Relaxed structures from a DFT study of F at the coincidence interface of Mo(110) with N-terminated WC-type TaN(0001)

They can include metastable forms and reference structures, such as a clean host or a free molecule. Learned potentials proposed many of the starting structures, and made any amorphous part.

A slab (Mo88N56Ta42), relaxed in r2SCAN with the first 43 atoms held:
186
Lattice="0 7.7175 0 -13.6428 0 0 0 0 34.03" pbc="T T F"
Ta -7.311 0.34 13.397
Ta -13.247 1.516 13.412
Ta -2.503 2.002 13.376
Ta -5.38 2.527 13.371
Ta -8.296 3.112 13.43
Ta -0.578 4.255 13.393
Ta -3.467 4.739 13.373
Ta -6.343 5.292 13.394
Ta -12.262 6.477 13.447
Ta -1.54 6.986 13.381
Ta -4.421 7.488 13.366
Ta -10.272 0.92 13.471
Ta -11.268 3.704 13.487
Ta -9.288 5.874 13.455
N -6.949 1.996 14.668
N -7.91 4.771 14.691
N -5.987 6.945 14.685
N -8.869 7.511 14.684
N -12.034 0.483 14.808
N -1.248 0.929 14.797
N -4.09 1.382 14.767
N -9.873 2.564 14.752
N -13.005 3.226 14.801
N -2.207 3.646 14.785
N -5.044 4.138 14.751
N -0.305 5.943 14.792
N -3.147 6.373 14.777
N -10.993 5.407 14.867
Mo -2.553 1.939 16.229
Mo -5.4 2.187 16.242
Mo -0.736 4.326 16.245
Mo -3.5 4.634 16.224
Mo -1.613 6.983 16.233
Mo -4.436 7.294 16.222
Mo -13.432 1.659 16.27
Mo -9.119 4.539 16.331
Mo -6.352 4.677 16.347
Mo -12.505 6.724 16.314
Mo -10.798 1.793 16.408
Mo -8.129 2.03 16.39
Mo -9.86 7.12 16.394
Mo -7.203 7.239 16.376
Mo -11.783 4.179 16.456
N -1.129 0.949 6.517
N -4.053 1.507 6.498
N -6.981 2.057 6.526
N -12.825 3.148 6.547
N -2.103 3.709 6.507
N -5.029 4.264 6.503
N -7.955 4.81 6.543
N -0.156 5.908 6.531
N -3.078 6.466 6.499
N -6.005 7.019 6.512
N -11.851 0.389 6.557
N -9.903 2.596 6.564
N -10.877 5.35 6.565
N -8.93 7.561 6.554
Ta -2.456 2.037 7.529
Ta -5.387 2.59 7.528
Ta -3.432 4.795 7.524
Ta -6.365 5.345 7.542
Ta -1.482 6.996 7.541
Ta -4.409 7.552 7.521
Ta -7.343 0.38 7.556
Ta -10.27 0.921 7.597
Ta -13.18 1.476 7.572
Ta -8.321 3.133 7.576
Ta -11.241 3.676 7.6
Ta -0.508 4.236 7.557
Ta -9.296 5.885 7.591
Ta -12.211 6.433 7.588
N -1.173 0.915 9.124
N -4.11 1.458 9.104
N -7.051 2.009 9.132
N -2.151 3.668 9.113
N -5.091 4.213 9.109
N -8.026 4.767 9.15
N -0.197 5.879 9.14
N -3.129 6.421 9.106
N -6.072 6.968 9.118
N -11.9 0.367 9.166
N -9.968 2.568 9.173
N -12.867 3.125 9.156
N -10.934 5.325 9.175
N -8.999 7.525 9.162
Ta -7.361 0.352 10.521
Ta -13.203 1.473 10.536
Ta -2.483 2.011 10.494
Ta -5.409 2.554 10.493
Ta -8.336 3.112 10.542
Ta -0.533 4.226 10.519
Ta -3.458 4.762 10.489
Ta -6.385 5.311 10.509
Ta -1.508 6.977 10.504
Ta -4.433 7.515 10.487
Ta -10.284 0.916 10.566
Ta -11.256 3.676 10.572
Ta -9.31 5.872 10.559
Ta -12.229 6.434 10.555
N -4.101 1.441 11.929
N -2.164 3.663 11.944
N -5.073 4.196 11.937
N -3.132 6.407 11.933
N -6.044 6.954 11.939
N -11.914 0.385 12.007
N -1.191 0.92 11.956
N -7.022 2.002 11.95
N -9.959 2.572 12.016
N -12.885 3.145 11.994
N -8.001 4.765 11.974
N -10.94 5.336 12.027
N -0.217 5.893 11.973
N -8.982 7.523 11.99
Mo -0.848 0.589 18.503
Mo -6.3 0.715 18.498
Mo -3.574 0.692 18.473
Mo -1.767 3.201 18.495
Mo -7.24 3.283 18.493
Mo -4.482 3.282 18.483
Mo -13.59 5.708 18.543
Mo -8.164 5.83 18.526
Mo -2.664 5.81 18.481
Mo -5.396 5.857 18.48
Mo -11.799 0.554 18.594
Mo -9.058 0.665 18.604
Mo -12.711 3.116 18.62
Mo -9.973 3.198 18.622
Mo -10.879 5.732 18.609
Mo -5.413 1.985 20.738
Mo -2.687 1.954 20.739
Mo -3.6 4.545 20.731
Mo -4.499 7.121 20.738
Mo -13.613 1.933 20.769
Mo -10.865 1.925 20.808
Mo -8.123 1.947 20.78
Mo -11.791 4.497 20.811
Mo -9.027 4.508 20.794
Mo -0.889 4.517 20.763
Mo -6.309 4.553 20.754
Mo -12.706 7.072 20.787
Mo -9.945 7.074 20.801
Mo -7.21 7.106 20.762
Mo -1.79 7.091 20.752
Mo -11.789 0.65 22.996
Mo -0.887 0.643 22.997
Mo -9.037 0.655 22.999
Mo -6.318 0.663 22.988
Mo -3.612 0.657 22.979
Mo -12.705 3.223 22.991
Mo -9.953 3.226 23.003
Mo -7.218 3.245 23.011
Mo -4.5 3.244 22.981
Mo -1.79 3.229 22.973
Mo -13.617 5.797 22.996
Mo -10.871 5.797 23.001
Mo -8.129 5.806 23.008
Mo -5.416 5.809 22.986
Mo -2.696 5.805 22.984
Mo -13.607 1.935 25.221
Mo -10.87 1.943 25.224
Mo -2.694 1.939 25.216
Mo -8.134 1.956 25.229
Mo -5.405 1.96 25.222
Mo -11.782 4.508 25.222
Mo -9.049 4.529 25.247
Mo -3.606 4.529 25.225
Mo -0.895 4.533 25.231
Mo -12.693 7.078 25.239
Mo -9.96 7.098 25.225
Mo -7.204 7.077 25.24
Mo -4.489 7.088 25.229
Mo -1.796 7.078 25.24
Mo -6.3 4.535 25.25
Mo -9.067 0.622 27.349
Mo -6.363 0.699 27.311
Mo -0.846 0.716 27.302
Mo -3.644 0.759 27.294
Mo -4.45 3.137 27.298
Mo -7.25 3.171 27.31
Mo -1.74 3.199 27.305
Mo -12.681 3.263 27.345
Mo -13.558 5.817 27.316
Mo -8.193 5.785 27.321
Mo -11.767 0.662 27.351
Mo -9.984 3.222 27.354
Mo -10.876 5.8 27.36

A slab (FMo88N56Ta42), relaxed in r2SCAN with the first 43 atoms held:
187
Lattice="0 7.7175 0 -13.6428 0 0 0 0 34.03" pbc="T T F"
Ta -7.311 0.34 13.397
Ta -13.247 1.516 13.412
Ta -2.503 2.002 13.376
Ta -5.38 2.527 13.371
Ta -8.296 3.112 13.43
Ta -0.578 4.255 13.393
Ta -3.467 4.739 13.373
Ta -6.343 5.292 13.394
Ta -12.262 6.477 13.447
Ta -1.54 6.986 13.381
Ta -4.421 7.488 13.366
Ta -10.272 0.92 13.471
Ta -11.268 3.704 13.487
Ta -9.288 5.874 13.455
N -6.949 1.996 14.668
N -7.91 4.771 14.691
N -5.987 6.945 14.685
N -8.869 7.511 14.684
N -12.034 0.483 14.808
N -1.248 0.929 14.797
N -4.09 1.382 14.767
N -9.873 2.564 14.752
N -13.005 3.226 14.801
N -2.207 3.646 14.785
N -5.044 4.138 14.751
N -0.305 5.943 14.792
N -3.147 6.373 14.777
N -10.993 5.407 14.867
Mo -2.553 1.939 16.229
Mo -5.4 2.187 16.242
Mo -0.736 4.326 16.245
Mo -3.5 4.634 16.224
Mo -1.613 6.983 16.233
Mo -4.436 7.294 16.222
Mo -13.432 1.659 16.27
Mo -9.119 4.539 16.331
Mo -6.352 4.677 16.347
Mo -12.505 6.724 16.314
Mo -10.798 1.793 16.408
Mo -8.129 2.03 16.39
Mo -9.86 7.12 16.394
Mo -7.203 7.239 16.376
Mo -11.783 4.179 16.456
N -1.129 0.949 6.517
N -4.054 1.506 6.498
N -6.981 2.057 6.526
N -12.824 3.148 6.547
N -2.103 3.708 6.506
N -5.029 4.263 6.503
N -7.955 4.81 6.542
N -0.155 5.907 6.531
N -3.078 6.466 6.499
N -6.006 7.019 6.512
N -11.851 0.388 6.557
N -9.903 2.596 6.564
N -10.877 5.35 6.565
N -8.93 7.561 6.554
Ta -2.457 2.037 7.529
Ta -5.387 2.59 7.528
Ta -3.432 4.795 7.524
Ta -6.365 5.344 7.542
Ta -1.482 6.996 7.541
Ta -4.409 7.551 7.521
Ta -7.343 0.38 7.556
Ta -10.27 0.921 7.597
Ta -13.181 1.476 7.572
Ta -8.32 3.134 7.576
Ta -11.241 3.676 7.6
Ta -0.509 4.236 7.557
Ta -9.296 5.886 7.591
Ta -12.211 6.434 7.587
N -1.174 0.915 9.124
N -4.11 1.458 9.104
N -7.051 2.009 9.132
N -2.151 3.668 9.113
N -5.091 4.213 9.109
N -8.026 4.767 9.15
N -0.198 5.879 9.14
N -3.13 6.421 9.106
N -6.072 6.968 9.118
N -11.9 0.367 9.166
N -9.968 2.568 9.173
N -12.867 3.125 9.156
N -10.935 5.325 9.175
N -8.999 7.525 9.162
Ta -7.361 0.352 10.521
Ta -13.203 1.473 10.536
Ta -2.483 2.011 10.494
Ta -5.409 2.554 10.493
Ta -8.336 3.112 10.542
Ta -0.534 4.226 10.519
Ta -3.458 4.762 10.489
Ta -6.385 5.311 10.509
Ta -1.508 6.977 10.504
Ta -4.433 7.515 10.487
Ta -10.284 0.916 10.566
Ta -11.256 3.676 10.572
Ta -9.31 5.872 10.559
Ta -12.229 6.434 10.555
N -4.101 1.441 11.929
N -2.164 3.663 11.944
N -5.073 4.197 11.937
N -3.132 6.407 11.933
N -6.044 6.954 11.939
N -11.914 0.385 12.007
N -1.191 0.92 11.956
N -7.023 2.002 11.95
N -9.959 2.572 12.016
N -12.885 3.145 11.994
N -8.001 4.765 11.974
N -10.94 5.336 12.027
N -0.218 5.893 11.973
N -8.982 7.523 11.99
Mo -0.845 0.589 18.5
Mo -6.306 0.715 18.496
Mo -3.571 0.691 18.474
Mo -1.759 3.202 18.494
Mo -7.239 3.285 18.496
Mo -4.482 3.283 18.482
Mo -13.58 5.707 18.544
Mo -8.164 5.831 18.527
Mo -2.661 5.81 18.472
Mo -5.396 5.859 18.477
Mo -11.797 0.555 18.597
Mo -9.061 0.661 18.605
Mo -12.702 3.115 18.62
Mo -9.97 3.196 18.628
Mo -10.873 5.73 18.61
Mo -5.412 1.988 20.733
Mo -2.687 1.953 20.732
Mo -3.6 4.545 20.728
Mo -4.499 7.127 20.722
Mo -1.78 7.088 20.736
Mo -13.6 1.926 20.778
Mo -10.856 1.923 20.826
Mo -8.124 1.952 20.793
Mo -11.781 4.493 20.816
Mo -9.031 4.505 20.799
Mo -0.88 4.51 20.758
Mo -6.32 4.554 20.755
Mo -12.696 7.063 20.78
Mo -9.948 7.074 20.809
Mo -7.213 7.109 20.766
Mo -11.774 0.662 23.026
Mo -9.027 0.659 23.03
Mo -6.312 0.658 22.981
Mo -3.601 0.661 22.951
Mo -0.875 0.659 22.97
Mo -12.687 3.226 23.012
Mo -9.95 3.23 23.034
Mo -7.222 3.228 23.013
Mo -4.508 3.235 22.961
Mo -1.782 3.232 22.965
Mo -13.601 5.808 22.988
Mo -10.864 5.797 23.012
Mo -8.142 5.795 23.023
Mo -5.419 5.794 22.982
Mo -2.697 5.809 22.954
Mo -13.592 1.949 25.248
Mo -2.685 1.95 25.188
Mo -5.421 1.955 25.221
Mo -6.323 4.495 25.24
Mo -3.588 4.512 25.215
Mo -0.872 4.533 25.193
Mo -12.692 7.079 25.207
Mo -7.222 7.07 25.226
Mo -4.497 7.084 25.204
Mo -1.775 7.096 25.2
Mo -10.863 1.932 25.269
Mo -8.139 1.94 25.251
Mo -11.764 4.495 25.266
Mo -9.03 4.508 25.256
Mo -9.969 7.092 25.261
Mo -8.925 0.517 27.316
Mo -6.235 0.626 27.325
Mo -3.59 0.704 27.335
Mo -0.909 0.66 27.304
Mo -4.461 3.247 27.305
Mo -1.76 3.237 27.34
Mo -13.596 5.783 27.344
Mo -2.663 5.809 27.327
Mo -10.948 5.898 27.342
Mo -8.148 5.895 27.306
Mo -5.363 5.857 27.304
Mo -11.768 0.626 27.406
Mo -12.774 3.265 27.383
F -11.641 2.218 28.792

A slab (Mo88N56Ta42), relaxed in r2SCAN with the first 43 atoms held:
186
Lattice="0 7.7175 0 -13.6428 0 0 0 0 34.03" pbc="T T F"
Ta -7.311 0.34 13.397
Ta -13.246 1.516 13.412
Ta -2.503 2.002 13.376
Ta -5.38 2.526 13.371
Ta -8.296 3.111 13.43
Ta -0.578 4.255 13.393
Ta -3.467 4.739 13.373
Ta -6.343 5.292 13.394
Ta -12.262 6.476 13.447
Ta -1.54 6.986 13.381
Ta -4.42 7.487 13.366
Ta -10.272 0.92 13.471
Ta -11.268 3.704 13.487
Ta -9.288 5.873 13.455
N -6.949 1.996 14.668
N -7.91 4.77 14.691
N -5.987 6.945 14.685
N -8.869 7.51 14.684
N -12.034 0.483 14.808
N -1.248 0.929 14.797
N -4.09 1.382 14.767
N -9.873 2.564 14.752
N -13.005 3.226 14.8
N -2.207 3.645 14.785
N -5.044 4.138 14.751
N -0.305 5.942 14.792
N -3.147 6.372 14.777
N -10.993 5.406 14.867
Mo -2.553 1.938 16.229
Mo -5.4 2.187 16.242
Mo -0.736 4.326 16.245
Mo -3.5 4.633 16.224
Mo -1.613 6.983 16.233
Mo -4.436 7.294 16.222
Mo -13.432 1.659 16.27
Mo -9.119 4.539 16.331
Mo -6.351 4.676 16.347
Mo -12.505 6.724 16.314
Mo -10.798 1.793 16.409
Mo -8.129 2.029 16.39
Mo -9.86 7.12 16.393
Mo -7.203 7.239 16.376
Mo -11.783 4.179 16.456
N -1.13 0.949 6.517
N -4.054 1.506 6.498
N -6.981 2.057 6.526
N -12.825 3.148 6.547
N -2.103 3.708 6.507
N -5.03 4.263 6.503
N -7.955 4.81 6.543
N -0.156 5.907 6.531
N -3.078 6.466 6.499
N -6.006 7.019 6.512
N -11.852 0.388 6.557
N -9.903 2.596 6.564
N -10.877 5.349 6.565
N -8.93 7.561 6.554
Ta -2.456 2.037 7.529
Ta -5.387 2.59 7.528
Ta -3.432 4.795 7.524
Ta -6.365 5.345 7.542
Ta -1.482 6.996 7.541
Ta -4.409 7.552 7.521
Ta -7.343 0.38 7.557
Ta -10.27 0.921 7.598
Ta -13.18 1.476 7.572
Ta -8.321 3.133 7.576
Ta -11.241 3.676 7.6
Ta -0.509 4.236 7.557
Ta -9.296 5.885 7.591
Ta -12.211 6.433 7.588
N -1.173 0.915 9.124
N -4.11 1.458 9.104
N -7.05 2.009 9.132
N -2.151 3.669 9.113
N -5.091 4.213 9.109
N -8.026 4.768 9.15
N -0.197 5.879 9.14
N -3.129 6.421 9.105
N -6.072 6.968 9.118
N -11.9 0.367 9.166
N -9.968 2.568 9.173
N -12.867 3.125 9.156
N -10.934 5.325 9.175
N -8.999 7.526 9.162
Ta -7.361 0.352 10.521
Ta -13.203 1.473 10.536
Ta -2.483 2.011 10.493
Ta -5.409 2.554 10.493
Ta -8.336 3.112 10.542
Ta -0.534 4.226 10.519
Ta -3.458 4.762 10.489
Ta -6.385 5.311 10.509
Ta -1.508 6.977 10.504
Ta -4.433 7.515 10.486
Ta -10.284 0.916 10.566
Ta -11.256 3.676 10.572
Ta -9.31 5.872 10.559
Ta -12.229 6.434 10.555
N -4.101 1.441 11.929
N -2.164 3.663 11.944
N -5.073 4.197 11.937
N -3.132 6.407 11.933
N -6.044 6.954 11.939
N -11.914 0.386 12.007
N -1.191 0.92 11.956
N -7.022 2.002 11.95
N -9.959 2.572 12.016
N -12.885 3.146 11.994
N -8.001 4.765 11.974
N -10.94 5.336 12.027
N -0.218 5.894 11.973
N -8.981 7.523 11.99
Mo -0.848 0.587 18.5
Mo -6.307 0.711 18.497
Mo -3.575 0.688 18.473
Mo -1.763 3.2 18.493
Mo -7.241 3.282 18.497
Mo -4.484 3.281 18.484
Mo -13.584 5.705 18.544
Mo -8.166 5.828 18.527
Mo -2.663 5.808 18.473
Mo -5.399 5.857 18.478
Mo -11.801 0.552 18.596
Mo -9.063 0.658 18.605
Mo -12.707 3.114 18.621
Mo -9.973 3.192 18.627
Mo -10.876 5.728 18.61
Mo -2.692 1.949 20.735
Mo -5.417 1.983 20.734
Mo -3.606 4.54 20.729
Mo -4.503 7.122 20.726
Mo -1.787 7.084 20.736
Mo -13.608 1.921 20.777
Mo -10.862 1.919 20.823
Mo -8.127 1.948 20.792
Mo -11.785 4.489 20.812
Mo -9.035 4.501 20.798
Mo -6.323 4.549 20.755
Mo -0.885 4.509 20.762
Mo -12.701 7.06 20.778
Mo -9.953 7.068 20.806
Mo -7.217 7.104 20.767
Mo -6.321 0.65 22.986
Mo -0.883 0.648 22.973
Mo -11.783 0.655 23.021
Mo -9.035 0.654 23.025
Mo -3.61 0.652 22.954
Mo -12.7 3.218 23.004
Mo -9.959 3.219 23.03
Mo -7.228 3.221 23.013
Mo -4.516 3.226 22.967
Mo -1.794 3.223 22.966
Mo -13.613 5.793 22.983
Mo -10.875 5.792 23.01
Mo -8.147 5.787 23.021
Mo -5.427 5.787 22.986
Mo -2.704 5.799 22.962
Mo -13.615 1.949 25.234
Mo -5.432 1.944 25.226
Mo -2.694 1.932 25.197
Mo -11.766 4.495 25.246
Mo -6.332 4.488 25.247
Mo -3.599 4.5 25.219
Mo -0.879 4.521 25.205
Mo -12.7 7.095 25.226
Mo -9.96 7.089 25.246
Mo -7.233 7.066 25.233
Mo -4.507 7.07 25.21
Mo -1.787 7.085 25.203
Mo -10.861 1.949 25.265
Mo -8.15 1.935 25.25
Mo -9.037 4.501 25.251
Mo -8.999 0.534 27.309
Mo -11.824 0.595 27.313
Mo -6.262 0.607 27.316
Mo -0.902 0.649 27.34
Mo -3.591 0.68 27.339
Mo -12.759 3.21 27.317
Mo -4.46 3.226 27.313
Mo -13.626 5.765 27.342
Mo -10.937 5.83 27.318
Mo -5.385 5.847 27.306
Mo -2.675 5.797 27.34
Mo -8.19 5.886 27.309
Mo -1.796 3.224 27.35

A slab (FMo89N56Ta42), relaxed in r2SCAN with the first 43 atoms held:
188
Lattice="0 7.7175 0 -13.6428 0 0 0 0 34.03" pbc="T T F"
Ta -7.311 0.34 13.397
Ta -13.247 1.516 13.412
Ta -2.503 2.002 13.376
Ta -5.38 2.527 13.371
Ta -8.296 3.112 13.43
Ta -0.578 4.255 13.393
Ta -3.467 4.739 13.373
Ta -6.343 5.292 13.394
Ta -12.262 6.477 13.447
Ta -1.54 6.986 13.381
Ta -4.421 7.488 13.366
Ta -10.272 0.92 13.471
Ta -11.268 3.704 13.487
Ta -9.288 5.874 13.455
N -6.949 1.996 14.668
N -7.91 4.771 14.691
N -5.987 6.945 14.685
N -8.869 7.511 14.684
N -12.034 0.483 14.808
N -1.248 0.929 14.797
N -4.09 1.382 14.767
N -9.873 2.564 14.752
N -13.005 3.226 14.801
N -2.207 3.646 14.785
N -5.044 4.138 14.751
N -0.305 5.943 14.792
N -3.147 6.373 14.777
N -10.993 5.407 14.867
Mo -2.553 1.939 16.229
Mo -5.4 2.187 16.242
Mo -0.736 4.326 16.245
Mo -3.5 4.634 16.224
Mo -1.613 6.983 16.233
Mo -4.436 7.294 16.222
Mo -13.432 1.659 16.27
Mo -9.119 4.539 16.331
Mo -6.352 4.677 16.347
Mo -12.505 6.724 16.314
Mo -10.798 1.793 16.408
Mo -8.129 2.03 16.39
Mo -9.86 7.12 16.394
Mo -7.203 7.239 16.376
Mo -11.783 4.179 16.456
F -4.402 7.545 3.727
Ta -4.364 7.618 5.59
N -4.004 1.632 6.291
N -3.04 6.511 6.378
N -5.993 7.091 6.416
N -1.226 0.943 6.527
N -4.993 4.336 6.492
N -11.852 0.403 6.59
N -6.871 2.105 6.55
N -9.837 2.597 6.596
N -12.825 3.153 6.575
N -2.183 3.733 6.556
N -7.829 4.828 6.595
N -10.832 5.351 6.6
N -0.181 5.931 6.565
N -8.83 7.594 6.608
Ta -5.273 2.622 7.447
Ta -3.377 4.929 7.544
Ta -6.289 5.457 7.535
Ta -7.288 0.405 7.624
Ta -10.262 0.898 7.62
Ta -13.218 1.449 7.587
Ta -2.453 2.051 7.563
Ta -8.299 3.144 7.618
Ta -11.234 3.651 7.61
Ta -0.51 4.219 7.587
Ta -9.273 5.881 7.624
Ta -12.207 6.412 7.603
Ta -1.466 6.975 7.618
N -1.143 0.911 9.135
N -4.074 1.582 9.079
N -2.104 3.671 9.141
N -5.089 4.246 9.079
N -3.017 6.367 9.131
N -6.182 6.949 9.138
N -11.897 0.357 9.179
N -7.102 1.999 9.153
N -9.981 2.559 9.182
N -12.857 3.12 9.166
N -8.076 4.755 9.184
N -10.94 5.316 9.185
N -0.168 5.876 9.16
N -9.033 7.516 9.188
Ta -4.428 7.527 10.359
Ta -7.375 0.348 10.534
Ta -13.195 1.471 10.547
Ta -2.484 2.021 10.494
Ta -5.4 2.564 10.467
Ta -0.52 4.222 10.537
Ta -3.443 4.772 10.491
Ta -6.399 5.316 10.503
Ta -1.497 6.971 10.519
Ta -10.292 0.912 10.579
Ta -8.346 3.11 10.559
Ta -11.258 3.671 10.582
Ta -9.323 5.866 10.577
Ta -12.224 6.431 10.568
N -4.107 1.437 11.903
N -5.074 4.196 11.935
N -3.136 6.416 11.922
N -6.038 6.956 11.926
N -11.913 0.385 12.015
N -1.188 0.922 11.966
N -7.02 2.003 11.955
N -9.959 2.572 12.024
N -12.881 3.143 12.003
N -2.162 3.665 11.95
N -8.002 4.766 11.982
N -10.942 5.333 12.037
N -0.212 5.893 11.985
N -8.985 7.524 12.002
Mo -0.846 0.586 18.5
Mo -6.304 0.712 18.495
Mo -3.575 0.688 18.474
Mo -1.766 3.199 18.495
Mo -7.239 3.283 18.494
Mo -4.483 3.28 18.48
Mo -13.589 5.703 18.544
Mo -8.165 5.828 18.525
Mo -2.664 5.805 18.477
Mo -5.4 5.855 18.477
Mo -11.802 0.551 18.596
Mo -9.06 0.661 18.605
Mo -12.706 3.113 18.62
Mo -9.973 3.195 18.625
Mo -10.877 5.729 18.612
Mo -5.415 1.982 20.74
Mo -2.687 1.954 20.734
Mo -3.6 4.541 20.728
Mo -4.499 7.121 20.732
Mo -1.785 7.086 20.745
Mo -13.616 1.924 20.777
Mo -10.867 1.918 20.819
Mo -8.127 1.941 20.788
Mo -11.796 4.487 20.81
Mo -9.034 4.501 20.796
Mo -6.316 4.547 20.76
Mo -0.88 4.511 20.761
Mo -12.7 7.064 20.787
Mo -9.952 7.063 20.802
Mo -7.215 7.101 20.769
Mo -11.791 0.642 23.009
Mo -3.603 0.647 22.954
Mo -0.879 0.647 22.986
Mo -9.043 0.657 23.005
Mo -6.32 0.656 22.98
Mo -12.7 3.216 23.009
Mo -9.964 3.224 23.009
Mo -7.22 3.243 23.009
Mo -4.506 3.219 22.973
Mo -1.798 3.222 22.983
Mo -13.618 5.791 22.999
Mo -10.867 5.793 23.018
Mo -8.137 5.808 23.014
Mo -5.425 5.787 22.982
Mo -2.693 5.794 22.965
Mo -13.61 1.939 25.246
Mo -8.145 1.924 25.179
Mo -5.433 1.954 25.212
Mo -2.69 1.954 25.199
Mo -11.787 4.503 25.249
Mo -3.623 4.54 25.223
Mo -0.877 4.514 25.235
Mo -9.963 7.061 25.23
Mo -7.196 7.07 25.235
Mo -4.494 7.093 25.156
Mo -1.795 7.105 25.241
Mo -10.863 1.91 25.264
Mo -9.026 4.48 25.252
Mo -6.316 4.511 25.267
Mo -12.7 7.077 25.251
Mo -3.685 0.709 27.34
Mo -9.953 3.152 27.327
Mo -1.811 3.235 27.341
Mo -4.411 3.289 27.314
Mo -8.248 5.702 27.336
Mo -2.716 5.857 27.312
Mo -11.783 0.616 27.365
Mo -8.977 0.562 27.36
Mo -0.889 0.68 27.356
Mo -12.671 3.236 27.362
Mo -10.861 5.775 27.354
Mo -0.002 5.78 27.358
Mo -6.752 1.772 27.518
Mo -5.88 7.169 27.527
